Relaxed crystal structures

SrPb2As2 (R-3m), relaxed in r2SCAN+rVV10:
{"group": "R-3m", "cell": {"a": 4.295, "c": 28.143}, "sites": [["Sr", "3a", 0, 0, 0], ["Pb", "6c", 0, 0, 0.2143], ["As", "6c", 0, 0, 0.4016]]}

CaThAs2 (R-3m), relaxed in r2SCAN+rVV10:
{"group": "R-3m", "cell": {"a": 4.279, "c": 20.601}, "sites": [["Ca", "3a", 0, 0, 0], ["Th", "3b", 0, 0, 0.5], ["As", "6c", 0, 0, 0.2473]]}

NaTh2As3 (Immm), relaxed in r2SCAN+rVV10:
{"group": "Immm", "cell": {"a": 4.293, "b": 13.038, "c": 5.915}, "sites": [["Na", "2a", 0, 0, 0], ["Th", "4g", 0, 0.3379, 0], ["As", "2c", 0.5, 0.5, 0], ["As", "4h", 0, 0.3175, 0.5]]}

Ca2ThHfAs4 (P2/m), relaxed in r2SCAN+rVV10:
{"group": "P2/m", "cell": {"a": 7.112, "b": 4.113, "c": 7.216, "beta": 109.12}, "sites": [["Hf", "1a", 0, 0, 0], ["Th", "1e", 0.5, 0.5, 0], ["Ca", "1g", 0.5, 0, 0.5], ["Ca", "1f", 0, 0.5, 0.5], ["As", "2n", 0.2274, 0.5, 0.2281], ["As", "2m", 0.7628, 0, 0.2369]]}

Ca2ThSn2As4 (P-3m1), relaxed in r2SCAN+rVV10:
{"group": "P-3m1", "cell": {"a": 4.207, "c": 15.546}, "sites": [["Th", "1a", 0, 0, 0], ["As", "2d", "1/3", "2/3", 0.1094], ["Ca", "2d", "2/3", "1/3", 0.2229], ["As", "2c", 0, 0, 0.3394], ["Sn", "2d", "1/3", "2/3", 0.4275]]}

Sr2ThSn2As4 (P-3m1), relaxed in r2SCAN+rVV10:
{"group": "P-3m1", "cell": {"a": 4.281, "c": 16.047}, "sites": [["Th", "1a", 0, 0, 0], ["As", "2d", "1/3", "2/3", 0.1035], ["Sr", "2d", "2/3", "1/3", 0.2256], ["As", "2c", 0, 0, 0.3471], ["Sn", "2d", "1/3", "2/3", 0.4304]]}

Ba3Th3Sb2As4 (P-3m1), relaxed in r2SCAN+rVV10:
{"group": "P-3m1", "cell": {"a": 4.487, "c": 23.04}, "sites": [["Th", "1a", 0, 0, 0], ["Sb", "2d", "1/3", "2/3", 0.0791], ["Ba", "2d", "2/3", "1/3", 0.1789], ["As", "2c", 0, 0, 0.2712], ["Th", "2d", "1/3", "2/3", 0.3393], ["As", "2d", "2/3", "1/3", 0.4074], ["Ba", "1b", 0, 0, 0.5]]}
